Relaxed structures: amorphous B76H24 at 2.115 g/cm³

A learned potential made each cell by melting and quenching, and DFT then relaxed it at 0 K.

A cell of the glass, at a fixed density (B91H29), relaxed in r2SCAN+rVV10:
120
Lattice="9.2649 0 0 0 9.2649 0 0 0 9.2649" pbc="T T T"
H 6.398 5.886 0.044
H 5.791 8.91 0.016
B 5.163 3.763 0.143
H 1.35 1.821 0.255
H 8.142 8.379 0.322
B 3.51 4.382 0.373
H 3.526 0.355 0.48
B 6.96 1.814 0.499
H 1.019 4.668 0.627
H 8.933 0.993 0.678
B 5.342 2.042 0.69
B 2.409 2.521 0.818
B 3.744 1.409 0.95
H 1.195 8.62 0.858
H 8.129 3.901 0.979
H 3.999 8.011 1.019
H 6.068 7.998 1.143
B 1.871 4.135 1.231
B 4.816 4.832 1.379
B 8.237 1.305 1.603
H 7.021 5.709 1.581
B 5.835 3.303 1.702
H 8.849 5.605 1.731
B 7.763 3.127 1.811
B 3.047 5.281 1.853
B 1.663 8.303 1.906
B 3.375 8.139 2.029
B 2.437 6.78 2.172
B 4.872 1.799 2.319
B 1.471 2.86 2.278
B 6.325 8.1 2.272
B 6.485 6.324 2.423
B 2.936 1.716 2.509
B 9.18 2.378 2.604
B 7.488 0.031 2.684
B 4.8 5.783 2.659
B 8.823 6.13 2.778
B 1.943 4.427 2.92
B 2.596 0.145 2.992
B 5.876 0.416 3.04
B 5.067 4.111 3.016
B 0.807 7.247 3.001
B 7.704 7.551 3.089
B 4.674 8.53 3.114
B 8.913 0.742 3.175
B 6.674 3.699 3.18
B 3.875 7.025 3.248
B 0.912 8.91 3.36
B 4.07 2.742 3.526
B 2.424 2.913 3.648
B 8.243 3.496 3.561
B 3.442 4.289 3.704
B 1.021 5.629 3.704
B 5.95 5.325 3.82
B 5.523 1.768 4.042
B 7.439 6.128 3.958
B 8.734 4.984 4.108
B 7.555 0.796 4.349
B 8.706 2.068 4.337
B 3.589 8.449 4.434
B 7.035 2.545 4.475
B 5.102 0.094 4.587
B 0.965 7.801 4.734
B 2.037 9.135 4.667
B 7.446 7.509 4.92
B 3.662 6.724 4.98
B 1.973 6.225 5.135
B 1.96 2.627 5.168
B 3.456 4.972 5.211
B 5.096 5.706 5.238
B 4.556 1.462 5.435
B 0.557 5.224 5.427
B 8.079 5.944 5.495
B 5.584 2.894 5.625
B 2.465 7.783 5.647
B 6.095 8.428 5.572
B 7.712 9.014 5.643
B 0.385 2.164 5.689
H 6.928 3.038 5.689
B 1.706 1.042 5.767
B 8.966 7.773 5.808
B 1.003 3.752 6.076
B 5.048 7.152 6.11
B 3.143 1.879 6.16
B 4.713 4.286 6.166
H 5.498 1.838 6.375
B 2.809 3.619 6.354
B 9.073 6.102 6.757
H 2.451 7.864 6.817
B 5.694 5.733 6.888
B 0.521 1.089 7.092
B 7.444 5.419 7.068
B 5.22 8.556 7.07
B 8.684 9.046 7.09
B 6.842 9.235 7.137
H 4.359 0.08 7.153
B 0.168 2.819 7.301
H 7.412 4.255 7.281
B 2.288 0.974 7.396
H 6.705 1.137 7.376
H 4.921 4.745 7.393
B 1.634 3.739 7.649
B 0.079 7.552 7.635
B 3.004 2.552 7.719
H 8.433 3.183 7.782
B 5.002 7.041 7.866
H 2.701 0.034 7.974
H 1.143 7.671 8.148
H 1.527 4.76 8.21
B 1.408 2.125 8.277
B 8.398 6.24 8.314
B 6.642 6.495 8.329
B 6.151 8.226 8.398
H 5.908 4.012 8.541
H 4.044 6.833 8.531
B 7.906 7.995 8.493
H 3.257 5.091 8.73
H 7.456 2.213 8.773
B 3.901 2.676 9.078
H 8.878 5.645 9.209

A cell of the glass, at a fixed density (B93H29), relaxed in r2SCAN+rVV10:
122
Lattice="9.3304 0 0 0 9.3304 0 0 0 9.3304" pbc="T T T"
B 1.909 2.895 0.088
B 8.355 2.589 0.172
H 6.173 7.313 0.312
B 0.576 1.969 0.423
H 6.298 0.523 0.637
B 4.508 5.144 0.586
B 4.669 2.411 0.715
B 0.367 3.68 0.717
H 0.738 8.692 0.702
B 3.612 6.856 0.768
B 5.294 6.825 0.932
H 7.618 8.7 0.887
B 3.793 0.862 1.04
H 7.639 2.222 0.999
B 2.716 5.42 1.079
B 2.981 2.308 1.193
B 5.496 1.008 1.311
H 0.805 1.295 1.331
H 7.098 5.114 1.394
B 3.496 3.864 1.597
B 5.972 5.345 1.656
H 8.854 6.187 1.729
B 0.407 8.63 1.834
B 5.098 3.936 2.039
H 0.178 3.989 2.007
B 8.043 8.607 1.985
B 5.987 2.48 2.133
B 4.298 7.709 2.17
B 4.41 0.04 2.338
H 7.093 2.855 2.314
B 2.775 6.805 2.31
B 8.899 7.093 2.492
B 2.86 1.061 2.631
H 8.738 1.713 2.564
B 5.741 6.821 2.611
B 2.453 2.888 2.703
B 2.392 4.857 2.689
B 1.424 7.639 2.838
B 8.874 0.589 2.894
B 5.831 0.925 2.944
B 1.45 0.068 3.023
B 1.076 3.811 3.028
B 7.127 7.612 3.104
B 3.874 3.858 3.283
B 5.289 5.259 3.32
B 7.162 9.319 3.318
B 4.221 6.685 3.533
B 4.339 0.834 3.834
B 5.243 2.318 3.781
B 3.473 2.346 4.012
B 3.408 5.268 4.026
B 0.497 6.725 3.963
H 6.024 4.865 4.146
B 1.235 5.222 4.145
B 8.138 6.703 4.104
H 8.367 3.744 4.177
B 0.591 0.607 4.352
H 7.731 5.627 4.39
B 1.477 8.289 4.383
B 0.191 3.684 4.457
H 5.896 2.858 4.593
B 8.059 0.598 4.665
H 7.539 1.653 4.83
B 7.173 8.246 4.77
B 4.169 7.491 4.96
B 4.252 9.179 5.136
B 3.555 3.791 5.228
B 0.91 2.163 5.284
B 2.627 2.249 5.495
B 2.554 5.239 5.502
B 9.005 7.367 5.455
B 2.74 8.267 5.513
H 5.769 5.672 5.721
B 5.652 8.17 5.694
B 9.327 0.788 5.841
H 4.586 3.781 5.8
H 7.172 3.574 5.896
B 0.923 4.981 5.911
B 0.767 8.591 5.971
B 5.087 6.559 6.093
B 8.28 8.825 6.067
B 3.285 0.722 6.246
H 5.954 1.291 6.161
B 0.333 3.474 6.166
B 3.281 6.607 6.16
H 8.329 6.571 6.337
B 5.156 0.46 6.438
B 2.213 3.76 6.441
B 7.993 3.49 6.741
B 0.129 6.28 6.79
B 9.222 2.023 6.936
H 7.767 8.842 7.126
B 2.122 8.499 7.155
B 2.945 2.161 7.256
B 8.952 4.77 7.279
B 5.644 7.389 7.423
B 4.24 6.178 7.547
B 4.241 1.093 7.764
H 5.199 3.719 7.767
H 6.715 7.086 7.813
B 1.106 7.346 7.812
B 2.551 0.605 7.884
H 6.664 1.831 7.933
B 7.728 2.32 7.946
B 2.782 7.008 7.94
B 2.752 3.693 8.076
B 5.242 9.042 8.087
B 1.338 1.749 8.217
B 4.321 4.613 8.304
B 4.348 2.89 8.383
B 7.914 3.993 8.424
B 9.009 1.297 8.481
H 6.298 9.245 8.546
H 8.795 0.139 8.55
B 9.205 6.632 8.621
B 4.347 7.646 8.686
H 6.996 4.648 8.779
B 0.107 4.957 8.897
B 1.501 6.109 8.907
B 3.704 0.004 8.981
H 8.213 7.154 8.988
B 1.683 4.517 9.237

A cell of the glass, at a fixed density (B91H29), relaxed in r2SCAN+rVV10:
120
Lattice="9.2649 0 0 0 9.2649 0 0 0 9.2649" pbc="T T T"
B 4.521 1.096 0.006
H 2.607 3.359 0.108
H 2.065 5.904 0.098
H 0.098 4.274 0.278
B 6.245 0.756 0.369
B 3.56 8.79 0.408
H 4.118 2.069 0.535
B 6.333 8.267 0.647
B 4.764 7.496 0.88
B 2.351 3.683 1.216
B 1.906 5.424 1.158
H 2.429 8.86 1.172
B 6.279 6.256 1.287
B 9.22 7.608 1.277
B 0.968 9.071 1.283
B 4.937 9.176 1.315
B 0.01 1.392 1.385
B 7.41 1.526 1.44
B 6.656 3.062 1.42
B 0.362 4.55 1.454
B 7.515 7.537 1.545
B 0.785 2.831 1.914
B 0.642 6.243 1.888
B 6.59 0.031 2.033
B 3.316 5.062 1.984
B 4.634 6.117 1.977
H 2.666 1.298 2.126
H 4.808 3.124 2.286
B 2.339 2.385 2.425
B 3.609 3.537 2.588
B 5.974 3.725 2.828
B 8.89 3.678 2.816
B 5.924 5.381 2.846
B 8.757 5.366 2.808
B 2.178 6.182 2.782
B 7.374 6.288 2.832
B 7.976 0.833 2.866
B 7.404 2.708 2.882
H 2.824 7.522 2.912
B 4.148 7.556 2.924
B 0.214 9.234 2.858
B 8.039 8.235 2.965
B 5.08 9.17 3.132
H 4.477 0.883 3.621
B 0.656 6.359 3.598
B 1.03 2.816 3.704
B 4.769 6.216 3.745
B 3.183 4.708 3.805
B 6.696 9.178 3.823
H 2.333 9.237 3.884
B 2.835 2.895 3.998
B 0.375 4.666 4.206
B 0.126 7.801 4.188
B 0.266 1.471 4.342
H 5.143 2.533 4.319
B 6.373 2.868 4.35
B 6.358 6.247 4.335
B 1.208 9.239 4.261
B 7.402 1.399 4.369
B 5.298 7.742 4.433
B 7.332 7.733 4.448
H 4.152 5.276 4.485
B 1.845 5.626 4.487
B 5.615 1.338 4.739
H 3.361 2.117 4.713
B 1.898 3.99 4.847
H 8.705 4.318 4.935
H 2.185 6.287 5.384
H 2.819 0.223 5.585
B 0.81 8.316 5.678
B 0.809 0.806 5.785
B 8.416 1.376 5.772
B 6.759 3.67 5.791
B 6.688 5.377 5.764
B 8.463 7.685 5.758
B 7.425 9.088 5.834
H 1.996 3.808 6.011
B 4.953 8.292 5.996
B 8.291 4.555 6.092
B 5.058 0.787 6.228
H 1.592 7.652 6.222
H 1.578 1.507 6.337
H 4.379 4.559 6.261
B 3.569 9.237 6.411
H 3.152 6.661 6.53
B 7.901 2.753 6.637
B 8.027 6.273 6.585
B 8.924 9.164 6.606
B 5.49 4.598 6.699
B 6.214 9.011 6.935
B 3.757 7.572 6.957
H 1.05 5.777 7.335
B 9.208 5.352 7.371
B 6.332 6.053 7.409
B 5.421 7.441 7.429
B 3.926 1.241 7.525
H 3.214 2.199 7.52
B 9.194 3.668 7.544
B 6.367 2.908 7.601
H 1.024 3.226 7.629
B 5.639 1.362 7.784
B 3.151 8.921 8.024
H 2.002 9.095 8.02
B 8.695 9.174 8.226
B 7.997 2.798 8.325
B 5.497 4.371 8.339
B 7.897 6.252 8.278
B 6.995 9.034 8.46
B 3.989 7.421 8.628
H 1.304 7.509 8.596
H 1.424 1.45 8.673
H 3.296 6.462 8.668
B 8.335 4.528 8.85
H 4.425 4.358 8.856
B 8.255 1.365 9.128
B 8.164 7.69 9.088
B 0.555 8.269 9.095
B 0.616 0.748 9.174
B 6.752 3.703 9.212
B 6.785 5.388 9.19

A cell of the glass, at a fixed density (B91H29), relaxed in r2SCAN+rVV10:
120
Lattice="9.2649 0 0 0 9.2649 0 0 0 9.2649" pbc="T T T"
H 6.354 0.268 0.115
B 6.572 4.338 0.056
B 3.844 8.08 0.079
B 5.287 1.325 0.211
B 8.525 2.135 0.181
B 0.116 3.706 0.249
B 0.401 8.508 0.155
B 1.348 7.053 0.495
H 8.59 8.224 0.588
H 0.648 6.122 0.675
B 2.19 2.198 0.907
B 1.323 0.68 1.05
H 3.418 2.605 1.003
B 3.775 1.388 1.1
B 2.902 7.251 1.223
B 6.355 0.231 1.373
B 1.321 3.542 1.443
B 3.165 9.047 1.373
B 8.921 1.17 1.519
H 5.673 8.376 1.598
B 8.95 2.891 1.725
B 6.449 4.28 1.731
B 1.615 8.356 1.72
H 8.255 5.893 1.791
H 1.778 4.515 1.914
H 5.468 6.644 1.926
B 5.301 1.494 1.979
H 3.293 6.442 1.983
B 7.82 0.17 2.242
B 1.04 1.912 2.238
H 3.879 4.211 2.157
H 8.822 7.525 2.34
B 7.554 5.314 2.54
B 5.876 5.719 2.528
B 5.238 9.102 2.626
B 3.857 0.71 2.655
B 5.958 2.874 2.674
B 7.762 3.534 2.746
B 4.949 4.275 2.655
H 1.021 6.178 2.685
B 0.589 7.453 2.892
H 2.427 3.998 3.434
H 3.95 7.384 3.56
B 1.361 8.802 3.659
B 1.424 1.523 3.862
B 0.634 6.036 3.912
B 7.648 8.931 3.854
B 3.224 1.685 3.972
B 6.904 2.544 4.042
B 8.468 5.1 4.015
B 6.837 5.958 3.995
B 5.2 5.26 4.059
B 5.929 8.82 4.053
B 2.751 0.241 4.249
B 2.331 3.139 4.212
H 1.872 5.568 4.209
B 5.268 3.5 4.319
B 8.403 3.431 4.454
B 6.914 7.491 4.483
B 6.778 0.973 4.571
H 4.012 5.604 4.552
B 3.706 6.883 4.588
B 0.585 7.569 4.628
B 0.765 2.889 4.861
B 3.871 2.797 4.998
B 1.984 6.52 5.102
B 8.373 8.041 5.249
B 2.034 8.248 5.199
B 8.241 0.469 5.318
B 0.306 1.376 5.345
B 5.405 0.373 5.535
B 3.893 1.089 5.541
B 6.018 4.837 5.472
B 5.576 7.964 5.453
B 6.776 3.294 5.565
B 7.71 4.74 5.592
H 4.48 7.21 5.596
B 2.227 3.425 5.972
H 1.876 6.06 6.164
B 7.03 7.422 6.214
B 6.909 0.937 6.332
H 2.288 4.539 6.301
B 0.623 2.572 6.529
B 3.648 2.385 6.672
H 4.053 5.625 6.668
H 0.186 5.588 6.801
B 7.974 8.812 6.773
B 1.802 8.884 6.775
B 6.73 5.923 6.867
B 6.183 8.746 6.915
B 6.69 2.429 7.046
B 5.055 5.072 6.963
H 3.922 7.911 7.022
B 5.024 3.265 7.125
B 8.256 3.427 7.059
B 8.386 5.178 7.101
B 1.106 1.094 7.255
B 2.951 0.896 7.36
H 0.864 6.752 7.487
B 2.173 2.508 7.571
B 0.153 8.938 7.691
B 3.176 8.391 7.781
B 1.324 7.673 8.05
H 5.694 8.582 7.955
B 0.485 2.558 8.204
H 3.069 5.92 8.284
B 5.774 5.752 8.397
B 7.404 2.839 8.493
B 4.973 4.257 8.531
B 7.432 5.867 8.482
B 5.753 2.682 8.572
B 8.253 4.426 8.612
H 2.188 4.492 8.638
B 2.754 6.913 8.804
B 3.883 0.377 8.931
B 0.312 0.902 8.928
H 5.24 6.718 8.945
B 1.755 3.457 8.997
H 7.857 6.793 9.076
H 3.981 4.352 9.164

A cell of the glass, at a fixed density (B93H29), relaxed in r2SCAN+rVV10:
122
Lattice="9.3304 0 0 0 9.3304 0 0 0 9.3304" pbc="T T T"
B 6.098 2.821 0.137
B 2.28 7.158 0.058
H 5.851 0.296 0.156
B 9.26 1.876 0.315
B 7.524 4.375 0.322
B 1.334 0.627 0.395
H 4.154 0.592 0.49
B 0.11 8.433 0.48
B 7.608 6.151 0.686
B 6.711 9.045 0.69
B 8.437 0.393 0.778
B 9.089 3.693 0.768
B 1.284 4.483 1.009
B 4.791 4.607 1.098
B 1.41 6.178 1.212
B 4.758 6.298 1.182
B 6.25 3.874 1.367
B 3.142 3.736 1.479
B 6.284 6.933 1.483
B 9.228 6.9 1.474
B 3.149 7.077 1.528
B 3.807 0.64 1.598
B 2.175 0.661 1.77
B 6.225 2.154 1.983
B 9.187 2.594 2.034
B 7.397 0.498 2.097
B 7.845 4.263 2.143
B 9.06 8.727 2.243
B 3.786 5.466 2.303
B 7.898 5.978 2.333
B 6.235 8.495 2.311
B 3.102 2.168 2.355
B 2.156 5.008 2.386
B 1.68 3.349 2.515
B 3.041 8.521 2.495
B 4.851 1.499 2.647
B 1.272 1.742 2.805
B 4.79 9.137 2.776
B 1.064 0.088 2.922
B 7.758 2.274 2.904
B 6.564 3.481 3.02
B 6.847 7.091 3.166
B 8.627 7.238 3.166
B 7.631 8.644 3.349
B 3.96 2.259 3.934
B 4.614 5.293 3.883
B 2.947 5.615 3.853
B 2.315 2.488 4.033
B 5.136 3.647 4.024
B 1.834 4.278 4.007
H 9.327 6.892 4.061
B 2.815 7.302 4.109
B 3.843 8.656 4.099
B 2.163 8.892 4.126
B 4.849 0.757 4.241
B 1.263 1.038 4.363
B 5.937 6.348 4.37
H 0.815 4.576 4.527
B 7.749 2.008 4.582
B 7.666 0.203 4.722
B 3.549 4.018 4.658
H 1.686 7.752 4.655
B 3.166 0.861 4.905
B 4.368 6.867 4.875
H 5.495 7.479 4.882
B 6.29 2.858 5.13
H 8.175 4.59 5.113
B 9.132 1.024 5.161
B 6.148 1.032 5.284
H 6.54 5.904 5.292
B 7.756 3.594 5.607
H 0.664 3.211 5.764
H 3.616 3.932 5.82
H 9.163 7.843 5.84
B 9.044 2.546 5.918
H 4.053 6.702 6.001
B 8.617 8.879 5.97
H 3.283 0.8 6.058
B 6.906 8.924 6.132
H 6.37 7.887 6.239
H 1.9 8.649 6.282
B 5.49 2.173 6.549
H 2.093 2.256 6.475
B 6.381 3.645 6.646
H 4.329 2.268 6.743
H 5.778 4.635 6.782
H 0.323 5.949 6.78
B 9.245 0.963 6.861
H 2.762 4.213 7.006
H 2.876 6.757 7.074
B 6.164 0.735 7.169
B 1.44 9.231 7.184
B 1.494 1.645 7.264
B 7.978 3.199 7.291
B 7.868 0.059 7.445
H 7.127 5.829 7.469
H 5.314 0.142 7.737
H 0.858 8.233 7.761
B 6.544 2.369 7.917
B 0.173 5.775 7.962
B 0.112 2.606 8.085
B 2.947 4.614 8.089
B 3.067 6.272 8.128
H 3.56 0.732 8.236
B 8.055 1.565 8.153
H 5.47 5.447 8.23
B 2.391 0.696 8.341
B 7.864 5.61 8.35
H 6.114 7.345 8.307
B 8.799 4.216 8.455
B 1.555 8.551 8.815
B 1.559 2.129 8.875
B 1.594 5.503 8.853
B 4.488 5.483 8.853
H 4.451 8.153 8.867
B 7.997 8.626 8.876
H 4.525 2.658 9.011
B 8.686 7.051 9.022
B 2.317 3.56 9.228
B 6.871 7.457 9.189
B 3.957 3.712 9.294
B 3.946 7.171 9.26

A cell of the glass, at a fixed density (B91H29), relaxed in r2SCAN+rVV10:
120
Lattice="9.2649 0 0 0 9.2649 0 0 0 9.2649" pbc="T T T"
B 6.367 4.783 0.034
B 0.653 8.018 0.024
B 4.992 3.461 0.115
B 3.192 0.435 0.17
B 6.081 8.505 0.239
B 5.992 2.005 0.3
B 0.979 2.568 0.269
B 0.735 4.222 0.299
B 8.674 5.327 0.444
B 8.923 1.584 0.499
B 4.89 0.672 0.657
H 7.576 4.681 0.658
B 5.705 6.177 0.807
B 2.475 5.17 0.888
B 0.452 0.121 0.958
B 1.95 1.208 1.143
B 8.971 6.919 1.12
B 2.03 8.73 1.071
B 3.705 3.939 1.162
B 4.021 5.928 1.201
B 5.267 4.649 1.345
H 0.132 4.593 1.389
B 7.385 1.965 1.477
B 7.384 8.564 1.578
H 6.316 6.585 1.713
H 7.811 7.378 1.775
B 8.45 0.609 1.906
B 5.705 1.472 1.914
H 1.828 5.378 1.862
H 2.314 8.116 2.039
B 5.701 8.964 1.959
H 7.541 3.187 2.101
H 3.489 3.291 2.115
H 0.41 6.855 2.066
H 2.235 1.733 2.165
H 3.822 6.58 2.175
H 5.843 4.41 2.332
H 5.044 2.065 2.646
H 4.969 8.295 2.609
B 7.003 0.64 2.668
H 9.199 0.628 2.836
H 4.893 3.526 3.077
H 0.4 4.971 3.152
H 0.597 2.184 3.259
B 7.657 3.413 3.438
H 2.116 0.273 3.505
H 2.319 3.394 3.637
H 8.714 7.876 3.581
H 7.027 5.943 3.729
H 2.118 6.528 3.67
H 7.168 0.765 3.938
B 8.973 4.384 3.918
B 9.09 2.679 4.004
H 4.187 0.951 4.114
H 4.036 5.806 4.079
B 4.688 3.455 4.186
B 7.339 4.957 4.322
B 7.398 2.035 4.423
B 1.676 8.979 4.44
B 0.181 8.034 4.489
B 3.022 3.324 4.587
B 1.717 7.189 4.564
H 5.839 0.029 4.755
B 4.215 1.903 4.818
B 4.119 4.905 4.844
H 5.606 6.836 4.752
B 5.77 2.561 5.148
B 5.778 4.327 5.18
H 3.922 8.194 5.183
B 0.315 0.301 5.386
B 8.806 1.761 5.377
B 8.773 5.222 5.407
B 0.38 3.499 5.599
B 0.321 6.678 5.605
B 2.752 8.199 5.594
B 2.807 1.932 5.823
B 5.727 7.258 5.844
B 2.778 5.028 5.896
B 5.853 8.914 5.86
B 1.948 0.46 5.976
B 2.015 3.473 6.034
B 8.795 8.185 6.081
B 7.294 1.917 6.236
B 7.218 4.948 6.19
B 1.982 6.753 6.247
B 4.424 8.181 6.472
B 4.413 1.908 6.581
B 5.896 3.399 6.619
B 4.425 4.968 6.577
B 7.243 8.093 6.625
B 8.828 2.572 6.909
B 8.77 4.344 6.885
B 6.686 6.377 6.876
B 6.706 0.552 6.97
B 4.957 0.45 7.101
B 0.634 9.204 7.064
B 4.885 6.51 7.21
B 0.614 7.425 7.229
B 2.143 8.3 7.212
B 7.421 3.425 7.305
B 3.021 2.565 7.435
B 2.883 4.219 7.397
B 3.109 5.939 7.368
B 4.546 3.466 7.649
B 0.419 1.685 8.062
B 7.437 7.226 8.129
B 0.227 5.089 8.212
B 6.246 3.308 8.417
B 6.102 6.187 8.436
B 7.392 8.941 8.377
B 5.976 0.656 8.501
B 1.924 5.165 8.518
B 8.969 0.236 8.624
B 4.487 8.82 8.564
B 2.258 1.859 8.749
B 8.952 6.727 8.674
B 2.598 8.116 8.828
B 4.67 7.055 8.934
B 2.981 6.473 9.054
B 2.439 3.588 9.232
